Relaxed structures from a DFT study of interstitial H next to interstitial O in In2O3 (Ia-3)

They can include metastable forms, forms that only their symmetry keeps from distorting, and reference structures, such as a clean host or a free molecule. Many lattices were held, and may come from another functional. Learned potentials proposed many of the starting structures, and made any amorphous part.

A supercell with the defect (1 H, 32 In and 49 O atoms, charge -1), relaxed in r2SCAN:
82
Lattice="0 10.157 0 0 0 -10.157 -10.157 0 0" pbc="T T T"
In -0.031 0.01 -10.156
In -2.526 7.244 -10.153
In -7.596 2.883 -10.146
In -10.072 5.116 -10.121
In -5.114 10.072 -10.119
O -6.525 1.322 -9.163
O -3.644 3.753 -9.19
O -1.435 8.819 -9.18
O -8.713 6.439 -9.147
O -3.735 0.972 -8.763
O -0.963 1.416 -8.793
O -9.121 3.649 -8.759
O -4.121 6.511 -8.834
O -6.088 8.714 -8.796
O -6.403 4.121 -8.725
O -1.322 6.074 -8.711
O -8.83 9.197 -8.726
In -5.082 2.527 -7.992
In -0.009 7.641 -7.934
In -7.3 0.009 -7.594
In -2.197 0.025 -7.619
In -7.954 5.068 -7.59
In -2.883 5.089 -7.641
In -10.154 2.548 -7.269
In -5.068 7.646 -7.283
O -8.832 0.974 -6.472
O -4.134 3.665 -6.509
O -1.324 4.136 -6.515
O -6.439 6.09 -6.523
O -3.745 9.235 -6.504
O -6.055 1.436 -6.417
O -9.198 6.509 -6.404
O -0.974 8.764 -6.402
O -3.649 6.476 -6.117
O -1.437 1.375 -6.037
O -8.731 3.746 -6.001
O -6.508 8.832 -6.037
In -5.116 5.115 -5.164
In -5.079 0.032 -5.068
In -7.616 2.197 -5.053
In -2.57 2.944 -5.13
In -7.64 7.302 -5.069
In -2.548 7.966 -5.082
In -0.038 0.039 -5.04
In -0.01 5.079 -5.047
O -3.649 1.392 -4.113
O -6.473 3.736 -4.106
O -1.416 6.443 -4.115
O -8.764 8.834 -4.104
O -3.672 4.343 -3.96
O -6.072 6.526 -3.757
O -4.135 8.722 -3.755
O -6.442 0.965 -3.662
O -9.198 1.438 -3.703
O -0.966 3.65 -3.687
O -8.818 6.056 -3.643
O -1.375 9.199 -3.641
In -5.054 2.556 -2.851
In -0.025 7.616 -2.882
In -7.244 5.082 -2.552
In -2.228 5.054 -2.523
In -2.943 10.107 -2.509
In -7.966 10.154 -2.53
H -2.671 2.672 -2.407
In -5.089 7.596 -2.196
In -10.106 2.569 -2.135
O -3.229 3.229 -1.849
O -1.389 0.965 -1.43
O -4.342 1.119 -1.407
O -8.727 4.134 -1.413
O -3.753 6.046 -1.435
O -6.475 9.12 -1.429
O -6.047 3.644 -1.325
O -0.972 6.473 -1.344
O -9.235 8.73 -1.332
O -6.51 6.402 -0.958
O -8.721 1.323 -0.942
O -3.664 8.727 -0.945
O -1.12 3.672 -0.737
In -2.555 2.227 -0.024
In -5.062 5.062 -0.017
In -7.645 7.953 -0.01

A supercell with the defect (1 H, 32 In and 49 O atoms, charge -1), relaxed in HSE06:
82
Lattice="0 10.157 0 0 0 -10.157 -10.157 0 0" pbc="T T T"
In -0.032 0.009 -10.155
In -2.528 7.246 -10.154
In -7.596 2.881 -10.145
In -10.075 5.112 -10.12
In -5.116 10.076 -10.124
O -6.526 1.322 -9.157
O -3.643 3.757 -9.183
O -1.435 8.818 -9.175
O -8.715 6.434 -9.148
O -3.733 0.984 -8.773
O -0.964 1.41 -8.789
O -9.117 3.65 -8.755
O -4.114 6.509 -8.833
O -6.087 8.716 -8.801
O -6.402 4.115 -8.726
O -1.321 6.079 -8.71
O -8.83 9.19 -8.725
In -5.081 2.528 -7.99
In -0.009 7.641 -7.933
In -7.302 0.009 -7.595
In -2.2 0.027 -7.622
In -7.95 5.069 -7.591
In -2.881 5.091 -7.639
In -10.152 2.547 -7.267
In -5.069 7.645 -7.285
O -8.831 0.98 -6.467
O -4.128 3.668 -6.512
O -1.321 4.13 -6.512
O -6.434 6.087 -6.52
O -3.748 9.235 -6.507
O -6.06 1.435 -6.418
O -9.189 6.51 -6.406
O -0.98 8.769 -6.404
O -3.649 6.48 -6.119
O -1.438 1.375 -6.041
O -8.728 3.748 -6.001
O -6.51 8.83 -6.046
In -5.111 5.116 -5.16
In -5.08 0.033 -5.07
In -7.613 2.2 -5.052
In -2.569 2.943 -5.13
In -7.641 7.302 -5.069
In -2.547 7.968 -5.084
In -0.039 0.04 -5.039
In -0.009 5.081 -5.046
O -3.655 1.397 -4.109
O -6.464 3.734 -4.095
O -1.41 6.447 -4.114
O -8.769 8.832 -4.098
O -3.663 4.341 -3.969
O -6.078 6.526 -3.757
O -4.131 8.724 -3.757
O -6.446 0.965 -3.669
O -9.195 1.438 -3.704
O -0.97 3.656 -3.682
O -8.818 6.06 -3.644
O -1.375 9.195 -3.641
In -0.027 7.614 -2.879
In -5.056 2.55 -2.843
In -7.245 5.082 -2.551
In -2.236 5.056 -2.529
In -2.944 10.106 -2.51
In -7.968 10.152 -2.531
H -2.68 2.681 -2.397
In -5.091 7.597 -2.197
In -10.105 2.569 -2.136
O -3.236 3.236 -1.842
O -1.397 0.97 -1.424
O -4.342 1.109 -1.417
O -8.723 4.128 -1.41
O -3.757 6.052 -1.436
O -6.48 9.117 -1.429
O -6.052 3.643 -1.322
O -0.983 6.464 -1.345
O -9.235 8.728 -1.33
O -6.509 6.402 -0.964
O -3.668 8.724 -0.95
O -8.723 1.321 -0.948
O -1.109 3.663 -0.738
In -2.549 2.237 -0.022
In -5.06 5.06 -0.018
In -7.645 7.95 -0.01

A supercell with the defect (1 H, 32 In and 49 O atoms, charge -1), relaxed in PBEsol:
82
Lattice="0 10.157 0 0 0 -10.157 -10.157 0 0" pbc="T T T"
In -2.525 7.244 -10.153
In -7.593 2.885 -10.147
In -10.071 5.118 -10.12
In -5.115 10.072 -10.118
O -6.524 1.322 -9.16
O -3.647 3.752 -9.189
O -1.433 8.82 -9.178
O -8.712 6.439 -9.143
O -3.736 0.974 -8.764
O -0.968 1.417 -8.797
O -9.121 3.65 -8.762
O -4.118 6.509 -8.831
O -6.092 8.713 -8.796
O -6.404 4.119 -8.726
O -1.321 6.076 -8.712
O -8.83 9.197 -8.729
In -5.082 2.526 -7.992
In -0.008 7.643 -7.935
In -7.299 0.009 -7.593
In -2.196 0.026 -7.62
In -7.955 5.067 -7.589
In -2.884 5.089 -7.642
In -10.154 2.548 -7.269
In -5.066 7.647 -7.281
O -8.832 0.977 -6.469
O -4.133 3.667 -6.507
O -1.324 4.134 -6.515
O -6.439 6.092 -6.523
O -3.744 9.234 -6.5
O -6.057 1.434 -6.417
O -9.196 6.506 -6.406
O -0.977 8.767 -6.403
O -3.649 6.474 -6.115
O -1.436 1.376 -6.041
O -8.734 3.745 -6.002
O -6.506 8.83 -6.039
In -5.117 5.116 -5.164
In -5.079 0.032 -5.067
In -7.615 2.197 -5.053
In -2.57 2.945 -5.13
In -7.642 7.3 -5.07
In -2.548 7.967 -5.082
In -0.039 0.04 -5.039
In -0.012 5.079 -5.047
O -3.645 1.388 -4.11
O -6.473 3.737 -4.106
O -1.419 6.439 -4.11
O -8.768 8.833 -4.101
O -3.682 4.333 -3.951
O -6.075 6.525 -3.757
O -4.135 8.72 -3.754
O -6.438 0.969 -3.662
O -9.194 1.437 -3.703
O -0.969 3.647 -3.69
O -8.819 6.058 -3.645
O -1.376 9.196 -3.642
In -5.048 2.564 -2.857
In -0.026 7.616 -2.882
In -7.244 5.083 -2.553
In -2.222 5.049 -2.517
In -2.945 10.106 -2.509
In -7.966 10.154 -2.531
H -2.651 2.653 -2.423
In -5.089 7.594 -2.194
In -10.104 2.57 -2.134
O -3.218 3.218 -1.857
O -1.388 0.97 -1.433
O -4.339 1.125 -1.402
O -8.728 4.134 -1.411
O -3.751 6.047 -1.432
O -6.474 9.121 -1.429
O -6.047 3.648 -1.328
O -0.973 6.473 -1.343
O -9.234 8.735 -1.333
O -6.509 6.404 -0.96
O -8.72 1.325 -0.944
O -3.666 8.729 -0.945
O -1.126 3.681 -0.745
In -0.031 0.012 0
In -2.56 2.222 -0.028
In -5.062 5.063 -0.016
In -7.646 7.955 -0.012

A supercell with the defect (1 H, 32 In and 49 O atoms, charge -1), relaxed in RPBE:
82
Lattice="0 10.157 0 0 0 -10.157 -10.157 0 0" pbc="T T T"
In -0.033 0.011 -10.155
In -2.52 7.239 -10.152
In -7.59 2.883 -10.15
In -10.06 5.123 -10.12
In -5.115 10.06 -10.113
O -6.535 1.312 -9.166
O -3.636 3.751 -9.194
O -1.446 8.824 -9.179
O -8.696 6.437 -9.139
O -3.743 0.961 -8.751
O -0.968 1.428 -8.802
O -9.121 3.637 -8.768
O -4.122 6.519 -8.838
O -6.097 8.697 -8.798
O -6.397 4.123 -8.717
O -1.311 6.07 -8.7
O -8.838 9.203 -8.719
In -5.083 2.521 -7.997
In -0.008 7.645 -7.932
In -7.303 0.008 -7.592
In -2.194 0.026 -7.616
In -7.955 5.064 -7.587
In -2.882 5.086 -7.645
In 0.001 2.549 -7.269
In -5.063 7.648 -7.281
O -8.842 0.972 -6.478
O -4.138 3.656 -6.504
O -1.318 4.141 -6.524
O -6.437 6.097 -6.539
O -3.751 9.238 -6.51
O -6.056 1.447 -6.413
O -9.202 6.516 -6.397
O -0.972 8.758 -6.392
O -3.637 6.467 -6.115
O -1.449 1.373 -6.036
O -8.724 3.751 -5.998
O -6.516 8.839 -6.033
In -5.123 5.116 -5.175
In -5.08 0.033 -5.068
In -7.619 2.195 -5.053
In -2.571 2.951 -5.128
In -7.644 7.304 -5.07
In -2.549 7.966 -5.079
In -0.045 0.045 -5.033
In -0.011 5.081 -5.045
O -3.634 1.38 -4.118
O -6.485 3.744 -4.118
O -1.428 6.434 -4.11
O -8.758 8.844 -4.106
O -3.69 4.346 -3.943
O -6.07 6.536 -3.767
O -4.141 8.711 -3.76
O -6.433 0.97 -3.651
O -9.2 1.45 -3.705
O -0.961 3.636 -3.698
O -8.823 6.058 -3.632
O -1.373 9.201 -3.628
In -5.049 2.567 -2.871
In -0.025 7.62 -2.884
In -7.239 5.084 -2.558
In -7.965 0 -2.529
In -2.208 5.05 -2.513
In -2.951 10.108 -2.508
H -2.649 2.65 -2.426
In -5.086 7.591 -2.195
In -10.107 2.571 -2.128
O -3.21 3.211 -1.865
O -1.379 0.961 -1.444
O -4.35 1.133 -1.392
O -8.731 4.138 -1.423
O -3.75 6.041 -1.443
O -6.467 9.12 -1.441
O -6.041 3.637 -1.328
O -0.96 6.486 -1.335
O -9.238 8.725 -1.327
O -6.518 6.397 -0.956
O -8.71 1.318 -0.937
O -3.654 8.731 -0.94
O -1.134 3.69 -0.732
In -2.565 2.208 -0.028
In -5.062 5.062 -0.017
In -7.648 7.955 -0.015
